Relaxed surfaces of Zn2NiTeRe2O14 (P-3)

Miller indices refer to the conventional cell with roughly a = 5.0 Å, c = 23.4 Å. A slab's termination, or an adsorbate's site, needn't be the most stable one. Unless it was free, the lattice is the bulk crystal's, which may come from another functional.

A (0001) slab (2 Ni, 28 O, 4 Re, 2 Te and 4 Zn atoms), relaxed in r2SCAN+rVV10 with the first 28 atoms held:
40
Lattice="4.9719 0 0 -2.4859 4.3058 0 0 0 37.7544" pbc="T T F"
O 0.747 1.423 12.078
O -1.627 2.948 12.078
O 0.881 4.241 12.078
Re 0 2.871 12.68
O 0 2.871 14.381
O 2.486 1.435 14.547
Re 2.486 1.435 16.246
O 1.579 0.081 16.848
O 4.112 1.328 16.848
O 1.766 2.898 16.848
Zn 0 0 18.144
O 3.176 0.04 19.281
O 0.933 1.535 19.281
O 3.349 2.73 19.281
Ni 2.486 1.435 20.315
Te 0 2.871 20.32
O 1.768 0.043 21.341
O 4.05 1.51 21.341
O 1.639 2.753 21.341
Zn 0 0 22.52
O 0.846 1.553 23.7
O -1.564 2.796 23.7
O 0.718 4.262 23.7
Te 2.486 1.435 24.721
Ni 0 2.871 24.726
O -0.863 1.576 25.76
O 1.553 2.771 25.76
O -0.69 4.265 25.76
O 2.486 1.435 7.277
Re 2.486 1.435 8.969
O 1.61 0.052 9.559
O 4.122 1.369 9.559
O 1.726 2.885 9.559
Zn 0 0 10.816
Zn 0 0 26.902
O 0.736 1.407 28.195
O -1.636 2.965 28.195
O 0.9 4.24 28.195
Re 0 2.871 28.784
O 0 2.871 30.475

A (0001) slab (4 Ni, 56 O, 8 Re, 4 Te and 8 Zn atoms), relaxed in r2SCAN+rVV10 with the first 44 atoms held:
80
Lattice="4.9719 0 0 -2.4859 4.3058 0 0 0 61.1546" pbc="T T F"
Zn 0 0 18.144
O 3.176 0.04 19.281
O 0.933 1.535 19.281
O 3.349 2.73 19.281
Ni 2.486 1.435 20.315
Te 0 2.871 20.32
O 1.768 0.043 21.341
O 4.05 1.51 21.341
O 1.639 2.753 21.341
Zn 0 0 22.52
O 0.846 1.553 23.7
O -1.564 2.796 23.7
O 0.718 4.262 23.7
Te 2.486 1.435 24.721
Ni 0 2.871 24.726
O -0.863 1.576 25.76
O 1.553 2.771 25.76
O -0.69 4.265 25.76
Zn 0 0 26.897
O 0.72 1.408 28.193
O -1.626 2.978 28.193
O 0.906 4.225 28.193
Re 0 2.871 28.794
O 0 2.871 30.494
O 2.486 1.435 30.66
Re 2.486 1.435 32.36
O 1.605 0.065 32.963
O 4.113 1.358 32.963
O 1.739 2.883 32.963
Zn 0 0 34.221
O 0.747 1.423 35.478
O -1.627 2.948 35.478
O 0.881 4.241 35.478
Re 0 2.871 36.081
O 0 2.871 37.781
O 2.486 1.435 37.947
Re 2.486 1.435 39.647
O 1.579 0.081 40.248
O 4.112 1.328 40.248
O 1.766 2.898 40.248
Zn 0 0 41.544
O 3.176 0.04 42.681
O 0.933 1.535 42.681
O 3.349 2.73 42.681
O 2.486 1.435 7.277
Re 2.486 1.435 8.969
O 1.61 0.052 9.559
O 4.122 1.369 9.559
O 1.726 2.885 9.559
Zn 0 0 10.816
O 0.747 1.423 12.078
O -1.627 2.948 12.078
O 0.881 4.241 12.078
Re 0 2.871 12.68
O 0 2.871 14.381
O 2.486 1.435 14.547
Re 2.486 1.435 16.246
O 1.579 0.081 16.848
O 4.112 1.328 16.848
O 1.766 2.898 16.848
Ni 2.486 1.435 43.715
Te 0 2.871 43.72
O 1.768 0.043 44.741
O 4.05 1.51 44.741
O 1.639 2.753 44.741
Zn 0 0 45.921
O 0.846 1.553 47.1
O -1.564 2.796 47.1
O 0.718 4.262 47.1
Te 2.486 1.435 48.121
Ni 0 2.871 48.126
O -0.863 1.576 49.16
O 1.553 2.771 49.16
O -0.69 4.265 49.16
Zn 0 0 50.302
O 0.736 1.407 51.596
O -1.636 2.965 51.596
O 0.9 4.24 51.596
Re 0 2.871 52.184
O 0 2.871 53.875
